Relaxed point defects in CaIn2As2 (P63/mmc)

Each is one defect in a periodic cell, named by the atoms that it adds and removes. Nearby atoms may have rearranged, and its site needn't be the most stable one. Unless it was free, the lattice is the bulk crystal's, which may come from another functional.

One Ca vacancy (As64Ca31In64, charge -2), relaxed in r2SCAN:
159
Lattice="16.6966 0 0 8.3483 14.4597 0 0 0 17.7829" pbc="T T T"
Ca 4.126 0.001 0
Ca 8.349 0 -0.001
Ca 12.573 -0.001 -0.001
Ca 2.063 3.572 0
Ca 14.636 3.571 -0.001
Ca 4.175 7.23 0
Ca 12.523 7.23 -0.001
Ca 16.697 7.219 0.005
Ca 18.794 10.85 0.004
Ca 6.287 10.888 -0.001
Ca 10.411 10.889 0
Ca 14.601 10.851 0.004
As 4.18 2.412 1.835
As 8.353 2.412 1.828
As 12.526 2.412 1.834
As 16.7 2.418 1.808
As 6.266 6.027 1.828
As 10.44 6.027 1.828
As 14.619 6.025 1.829
As 18.784 6.025 1.828
As 8.352 9.641 1.835
As 12.528 9.647 1.829
As 16.701 9.642 1.829
As 20.873 9.646 1.829
As 10.444 13.253 1.808
As 14.611 13.253 1.828
As 18.791 13.253 1.828
As 22.956 13.252 1.809
In 2.048 1.183 3.003
In 6.258 1.198 3.044
In 10.444 1.198 3.043
In 14.653 1.181 3.003
In 4.167 4.82 3.044
In 8.351 4.821 3.045
In 12.535 4.819 3.043
In 16.699 4.766 3.046
In 6.259 8.446 3.043
In 10.441 8.445 3.043
In 14.606 8.432 3.043
In 18.792 8.432 3.043
In 8.35 12.098 3.004
In 12.476 12.08 3.045
In 16.699 12.058 3.043
In 20.921 12.078 3.047
In 2.083 1.203 5.809
In 6.261 1.203 5.841
In 10.441 1.202 5.84
In 14.617 1.202 5.809
In 4.172 4.82 5.841
In 8.351 4.821 5.839
In 12.53 4.819 5.84
In 16.699 4.827 5.833
In 6.262 8.441 5.841
In 10.439 8.44 5.841
In 14.608 8.434 5.841
In 18.789 8.433 5.841
In 12.53 12.047 5.833
In 20.866 12.047 5.834
In 8.351 12.058 5.809
In 16.698 12.056 5.841
As 4.174 2.411 7.061
As 8.352 2.414 7.062
As 12.53 2.411 7.06
As 16.7 2.412 7.062
As 6.266 6.028 7.062
As 10.438 6.028 7.062
As 14.611 6.029 7.075
As 18.788 6.028 7.076
As 8.352 9.648 7.06
As 12.526 9.641 7.075
As 16.7 9.643 7.065
As 20.874 9.641 7.076
As 10.438 13.259 7.062
As 14.614 13.259 7.075
As 18.785 13.259 7.076
As 22.962 13.258 7.062
Ca 0.001 0 8.891
Ca 4.161 0 8.891
Ca 8.349 0 8.891
Ca 12.538 0 8.891
Ca 2.08 3.602 8.891
Ca 6.259 3.613 8.889
Ca 10.44 3.613 8.889
Ca 14.617 3.602 8.891
Ca 4.175 7.23 8.891
Ca 8.349 7.234 8.889
Ca 12.523 7.23 8.891
Ca 16.697 7.226 8.893
Ca 14.606 10.847 8.892
Ca 18.787 10.847 8.893
Ca 6.269 10.857 8.891
Ca 10.429 10.857 8.891
As 2.085 1.201 10.72
As 6.261 1.201 10.706
As 10.433 1.201 10.707
As 14.609 1.201 10.72
As 4.172 4.819 10.706
As 8.347 4.816 10.717
As 12.521 4.818 10.707
As 16.695 4.812 10.722
As 6.258 8.431 10.706
As 10.435 8.431 10.707
As 14.608 8.432 10.72
As 18.781 8.432 10.72
As 8.347 12.048 10.72
As 12.517 12.049 10.721
As 16.694 12.045 10.72
As 20.872 12.049 10.721
In 4.18 2.413 11.948
In 8.348 2.404 11.941
In 12.517 2.412 11.949
In 6.257 6.026 11.94
In 10.439 6.026 11.941
In 14.608 6.019 11.941
In 18.785 6.019 11.941
In 8.348 9.632 11.948
In 12.517 9.64 11.941
In 16.696 9.639 11.942
In 20.875 9.64 11.94
In 14.605 13.257 11.941
In 18.786 13.257 11.94
In 16.696 2.402 11.973
In 10.43 13.257 11.973
In 22.963 13.256 11.973
In 4.127 2.382 14.735
In 8.348 2.402 14.739
In 12.571 2.379 14.737
In 6.255 6.028 14.738
In 10.441 6.028 14.739
In 14.605 6.015 14.738
In 18.788 6.014 14.738
In 12.512 9.64 14.739
In 16.696 9.638 14.737
In 20.88 9.639 14.738
In 8.348 9.693 14.735
In 14.603 13.262 14.739
In 18.789 13.261 14.738
In 16.698 2.362 14.779
In 10.394 13.278 14.779
In 22.999 13.277 14.779
As 16.695 4.819 15.946
As 12.521 12.048 15.947
As 20.868 12.047 15.947
As 2.092 1.207 15.972
As 6.256 1.207 15.954
As 10.436 1.206 15.954
As 14.604 1.206 15.974
As 4.174 4.814 15.953
As 8.346 4.818 15.953
As 12.519 4.813 15.952
As 6.263 8.434 15.953
As 10.428 8.434 15.953
As 14.607 8.433 15.954
As 18.781 8.432 15.954
As 8.347 12.041 15.974
As 16.694 12.047 15.953
Ca 6.253 3.61 17.778
Ca 10.446 3.609 17.777
Ca 8.349 7.241 17.777

Ca in place of one In atom (As64Ca33In63, charge -1), relaxed in r2SCAN:
160
Lattice="16.6966 0 0 8.3483 14.4597 0 0 0 17.7829" pbc="T T T"
Ca 16.697 0.003 0.022
Ca 14.611 3.62 0.012
Ca 18.784 3.62 0.013
Ca 16.697 7.258 0.023
Ca 12.547 14.447 0.035
Ca 20.848 14.448 0.034
As 4.188 2.421 1.84
As 8.352 2.417 1.813
As 12.517 2.421 1.84
As 16.7 2.417 1.848
As 6.268 6.032 1.817
As 10.435 6.033 1.816
As 14.605 6.038 1.839
As 18.796 6.037 1.84
As 8.351 9.642 1.817
As 12.524 9.644 1.814
As 20.876 9.644 1.815
As 16.7 9.654 1.825
As 10.441 13.247 1.845
As 22.96 13.246 1.845
As 14.624 13.252 1.829
As 18.777 13.252 1.829
In 6.272 1.208 3.043
In 10.428 1.208 3.042
In 8.35 4.823 3.04
In 12.514 4.832 3.049
In 6.262 8.439 3.042
In 10.437 8.44 3.042
In 14.607 8.449 3.044
In 18.788 8.448 3.045
In 12.531 12.045 3.048
In 16.699 12.05 3.045
In 20.865 12.044 3.048
In 2.094 1.207 3.052
In 14.605 1.206 3.052
In 4.186 4.831 3.05
In 16.698 4.833 3.053
In 8.35 12.041 3.054
In 2.093 1.208 5.843
In 6.272 1.211 5.833
In 10.426 1.211 5.832
In 14.604 1.207 5.842
In 4.185 4.832 5.836
In 8.349 4.826 5.842
In 12.512 4.833 5.834
In 16.696 4.832 5.844
In 6.262 8.44 5.844
In 10.434 8.44 5.844
In 14.605 8.451 5.834
In 18.787 8.45 5.835
In 8.349 12.04 5.84
In 12.527 12.047 5.837
In 20.866 12.045 5.838
In 16.696 12.057 5.82
As 4.192 2.421 7.042
As 12.508 2.422 7.041
As 16.698 2.417 7.047
As 14.6 6.045 7.044
As 18.796 6.045 7.044
As 16.697 9.668 7.045
As 10.441 13.249 7.046
As 22.956 13.248 7.045
As 14.625 13.254 7.045
As 18.77 13.255 7.044
As 8.351 2.419 7.066
As 6.268 6.035 7.069
As 10.433 6.035 7.068
As 8.349 9.641 7.073
As 12.521 9.646 7.069
As 20.874 9.646 7.069
Ca 8.346 0.004 8.895
Ca 2.106 3.631 8.858
Ca 6.256 3.616 8.899
Ca 10.44 3.616 8.899
Ca 14.59 3.631 8.857
Ca 8.348 7.233 8.901
Ca 12.524 7.232 8.9
Ca 20.867 7.232 8.901
Ca 16.695 7.284 8.858
Ca 10.433 10.856 8.903
Ca 14.607 10.85 8.898
Ca 18.782 10.85 8.894
Ca 22.957 10.856 8.903
Ca 8.347 14.444 8.861
Ca 12.56 14.442 8.861
Ca 20.828 14.442 8.856
As 2.175 1.159 10.557
As 14.511 1.154 10.557
As 16.696 4.929 10.552
As 6.268 1.211 10.73
As 10.42 1.21 10.729
As 4.171 4.819 10.731
As 8.346 4.819 10.719
As 12.521 4.818 10.73
As 6.259 8.438 10.72
As 10.431 8.438 10.72
As 14.597 8.445 10.722
As 18.789 8.445 10.724
As 12.52 12.044 10.726
As 20.863 12.041 10.727
As 8.343 12.057 10.734
As 16.692 12.052 10.716
In 4.135 2.381 11.923
In 8.346 2.411 11.947
In 12.555 2.38 11.922
Ca 16.687 2.413 11.863
In 6.259 6.027 11.94
In 10.436 6.027 11.94
In 14.654 6.016 11.913
In 18.737 6.015 11.913
In 8.346 9.648 11.943
In 12.521 9.647 11.943
In 16.694 9.643 11.936
In 20.867 9.646 11.943
In 10.443 13.309 11.922
In 14.606 13.259 11.939
In 18.781 13.259 11.939
In 22.942 13.306 11.922
In 4.135 2.386 14.741
In 8.348 2.411 14.734
In 12.561 2.385 14.74
In 6.258 6.026 14.731
In 10.437 6.026 14.731
In 14.653 6.003 14.731
In 18.74 6.004 14.731
In 8.347 9.649 14.734
In 12.523 9.644 14.731
In 16.696 9.64 14.729
In 20.869 9.644 14.73
In 10.436 13.305 14.74
In 14.606 13.257 14.733
In 18.783 13.257 14.733
In 22.951 13.304 14.739
In 16.699 2.403 14.838
As 6.258 1.207 15.95
As 10.433 1.207 15.949
As 4.163 4.82 15.935
As 12.527 4.819 15.935
As 14.607 8.432 15.944
As 18.781 8.432 15.943
As 8.344 12.061 15.939
As 12.517 12.05 15.949
As 20.867 12.05 15.949
As 8.345 4.823 15.955
As 6.258 8.437 15.955
As 10.432 8.437 15.954
As 16.692 12.05 15.952
As 2.132 1.178 16.092
As 14.561 1.179 16.089
As 16.694 4.874 16.084
Ca 8.349 0.002 17.77
Ca 6.253 3.617 17.769
Ca 10.444 3.617 17.768
Ca 8.348 7.234 17.773
Ca 12.528 7.228 17.769
Ca 20.865 7.228 17.769
Ca 14.609 10.845 17.768
Ca 18.784 10.845 17.768
Ca 10.434 10.857 17.77
Ca 22.959 10.857 17.77
